Relaxed surfaces of Ca2AgI5 (C2/m)

Miller indices refer to the conventional cell with roughly a = 7.9 Å, b = 22.8 Å, c = 7.8 Å, beta = 110.2°. A slab's termination, or an adsorbate's site, needn't be the most stable one. Unless it was free, the lattice is the bulk crystal's, which may come from another functional.

A (001) slab (4 Ag, 8 Ca and 20 I atoms), relaxed in r2SCAN:
32
Lattice="7.8669 0 0 3.9334 11.3673 0 0 0 26.0103" pbc="T T F"
I 4.041 0 7.602
I 7.786 2.34 7.599
I 3.893 4.527 7.624
I 7.827 6.841 7.624
I 3.853 9.027 7.599
Ag 1.319 0 8.247
Ca 5.217 2.279 9.396
Ca 9.13 4.556 9.357
Ca 5.197 6.811 9.357
Ca 9.15 9.088 9.396
I 6.527 4.554 11.126
I 2.593 6.813 11.126
Ag 1.286 0 11.215
I 2.642 2.42 11.205
I 6.575 8.947 11.205
I 6.355 0 11.308
I 1.349 0 14.703
Ag 6.417 0 14.795
I 5.062 2.42 14.805
I 8.996 8.947 14.805
I 9.044 4.554 14.884
I 5.111 6.813 14.884
Ca 2.487 2.279 16.614
Ca 6.421 9.088 16.614
Ca 6.44 4.556 16.653
Ca 2.507 6.811 16.653
Ag 6.384 0 17.763
I 3.662 0 18.408
I 7.785 2.34 18.412
I 3.81 4.527 18.387
I 7.744 6.841 18.387
I 3.851 9.027 18.412
